Relaxed crystal structures

U4RhGa12 (Im-3m), relaxed in r2SCAN:
{"group": "Im-3m", "cell": {"a": 8.593}, "sites": [["U", "8c", 0.25, 0.25, 0.25], ["Rh", "2a", 0, 0, 0], ["Ga", "12d", 0.25, 0, 0.5], ["Ga", "12e", 0.2905, 0, 0]]}

Sc4Pt7Ga6 (Im-3m), relaxed in r2SCAN:
{"group": "Im-3m", "cell": {"a": 8.234}, "sites": [["Sc", "8c", 0.25, 0.25, 0.25], ["Pt", "2a", 0, 0, 0], ["Pt", "12d", 0.25, 0, 0.5], ["Ga", "12e", 0.3113, 0, 0]]}

Sc4Pt7Ga6 (Im-3m), relaxed in PBE:
{"group": "Im-3m", "cell": {"a": 8.298}, "sites": [["Sc", "8c", 0.25, 0.25, 0.25], ["Pt", "2a", 0, 0, 0], ["Pt", "12d", 0.25, 0, 0.5], ["Ga", "12e", 0.3103, 0, 0]]}

Hf4Rh7Ga6 (Im-3m), relaxed in r2SCAN:
{"group": "Im-3m", "cell": {"a": 8.124}, "sites": [["Hf", "8c", 0.25, 0.25, 0.25], ["Rh", "2a", 0, 0, 0], ["Rh", "12d", 0.25, 0, 0.5], ["Ga", "12e", 0.3109, 0, 0]]}

Hf4RuPt6Ga6 (Im-3m), relaxed in r2SCAN:
{"group": "Im-3m", "cell": {"a": 8.201}, "sites": [["Hf", "8c", 0.25, 0.25, 0.25], ["Ru", "2a", 0, 0, 0], ["Pt", "12d", 0.25, 0, 0.5], ["Ga", "12e", 0.3066, 0, 0]]}

Sc4RhPt6Ga6 (Im-3m), relaxed in r2SCAN:
{"group": "Im-3m", "cell": {"a": 8.219}, "sites": [["Sc", "8c", 0.25, 0.25, 0.25], ["Rh", "2a", 0, 0, 0], ["Pt", "12d", 0.25, 0, 0.5], ["Ga", "12e", 0.3081, 0, 0]]}

Y4NiGa12 (Im-3m), relaxed in r2SCAN:
{"group": "Im-3m", "cell": {"a": 8.527}, "sites": [["Y", "8c", 0.25, 0.25, 0.25], ["Ni", "2a", 0, 0, 0], ["Ga", "12d", 0.25, 0, 0.5], ["Ga", "12e", 0.288, 0, 0]]}

Y4NiGa12 (Im-3m), relaxed in PBE:
{"group": "Im-3m", "cell": {"a": 8.603}, "sites": [["Y", "8c", 0.25, 0.25, 0.25], ["Ni", "2a", 0, 0, 0], ["Ga", "12d", 0.25, 0, 0.5], ["Ga", "12e", 0.287, 0, 0]]}

Lu4Pt7Ga6 (Im-3m), relaxed in r2SCAN:
{"group": "Im-3m", "cell": {"a": 8.369}, "sites": [["Lu", "8c", 0.25, 0.25, 0.25], ["Pt", "2a", 0, 0, 0], ["Pt", "12d", 0.25, 0, 0.5], ["Ga", "12e", 0.315, 0, 0]]}

Sc4Pt6Ga7 (Im-3m), relaxed in r2SCAN:
{"group": "Im-3m", "cell": {"a": 8.293}, "sites": [["Sc", "8c", 0.25, 0.25, 0.25], ["Ga", "2a", 0, 0, 0], ["Ga", "12d", 0.25, 0, 0.5], ["Pt", "12e", 0.3072, 0, 0]]}

Sc4IrPt6Ga6 (Im-3m), relaxed in r2SCAN:
{"group": "Im-3m", "cell": {"a": 8.218}, "sites": [["Sc", "8c", 0.25, 0.25, 0.25], ["Ir", "2a", 0, 0, 0], ["Pt", "12d", 0.25, 0, 0.5], ["Ga", "12e", 0.3087, 0, 0]]}
